Relaxed structures: GaN/In0.0625Al0.9375N on AlN(0001)

Each layer is strained to the substrate's lattice, and an alloy is one quasirandom cell.

A superlattice of the two layers (Al23Ga24InN48), relaxed in r2SCAN:
96
Lattice="6.204 0 0 -3.102 5.3728 0 0 0 30.8768" pbc="T T T"
N 0 1.791 0.613
N 3.102 1.795 0.632
N -1.555 4.475 0.632
N 1.555 4.475 0.632
Ga 1.548 0.897 1.311
Ga 4.656 0.897 1.311
Ga 0 3.579 1.311
Ga 3.102 3.582 1.326
N 1.55 0.896 3.263
N 4.654 0.896 3.263
N 0 3.581 3.263
N 3.102 3.582 3.273
Ga 0 1.791 3.941
Ga 3.102 1.789 3.94
Ga -1.55 4.478 3.941
Ga 1.55 4.478 3.941
N 0 1.791 5.892
N 3.102 1.79 5.892
N -1.55 4.478 5.892
N 1.55 4.478 5.892
Ga 1.551 0.895 6.568
Ga 4.653 0.895 6.568
Ga 0 3.582 6.568
Ga 3.102 3.582 6.566
N 1.551 0.895 8.52
N 4.653 0.895 8.52
N 0 3.582 8.52
N 3.102 3.582 8.518
Ga 0 1.791 9.195
Ga 3.102 1.791 9.194
Ga -1.551 4.477 9.194
Ga 1.551 4.477 9.194
N 0 1.791 11.147
N 3.102 1.791 11.147
N -1.551 4.477 11.147
N 1.551 4.477 11.147
Ga 1.551 0.896 11.822
Ga 4.653 0.896 11.822
Ga 0 3.582 11.822
Ga 3.102 3.582 11.824
N 1.551 0.896 13.775
N 4.653 0.896 13.775
N 0 3.582 13.775
N 3.102 3.582 13.776
Ga 0 1.791 14.455
Ga 3.102 1.79 14.454
Ga -1.55 4.478 14.454
Ga 1.55 4.478 14.454
N 0 1.791 16.416
N 3.102 1.789 16.415
N -1.55 4.478 16.415
N 1.55 4.478 16.415
Al 1.55 0.896 17.013
Al 4.654 0.896 17.013
Al 0 3.581 17.013
Al 3.102 3.582 17.005
N 1.549 0.897 18.903
N 4.655 0.897 18.903
N 0 3.58 18.903
N 3.102 3.582 18.887
Al 0 1.791 19.521
Al 3.102 1.796 19.501
Al -1.556 4.475 19.501
Al 1.556 4.475 19.501
N 0 1.791 21.421
N 3.102 1.801 21.384
N -1.56 4.472 21.384
N 1.56 4.472 21.384
Al 1.568 0.885 21.991
Al 4.636 0.885 21.991
Al 0 3.602 21.991
Al 3.102 3.582 22.02
N 1.671 0.826 23.861
N 4.533 0.826 23.861
N 3.102 3.582 23.941
N 0 3.721 23.861
Al 3.102 1.78 24.546
Al -1.541 4.483 24.546
Al 1.541 4.483 24.546
In 0 1.791 24.6
N 3.102 1.786 26.464
N -1.546 4.48 26.464
N 1.546 4.48 26.464
N 0 1.791 26.703
Al 1.573 0.883 27.143
Al 4.631 0.883 27.143
Al 0 3.607 27.143
Al 3.102 3.582 27.083
N 1.566 0.887 29.025
N 4.638 0.887 29.025
N 0 3.599 29.025
N 3.102 3.582 28.988
Al 0 1.791 29.593
Al 3.102 1.794 29.626
Al -1.554 4.476 29.626
Al 1.554 4.476 29.626
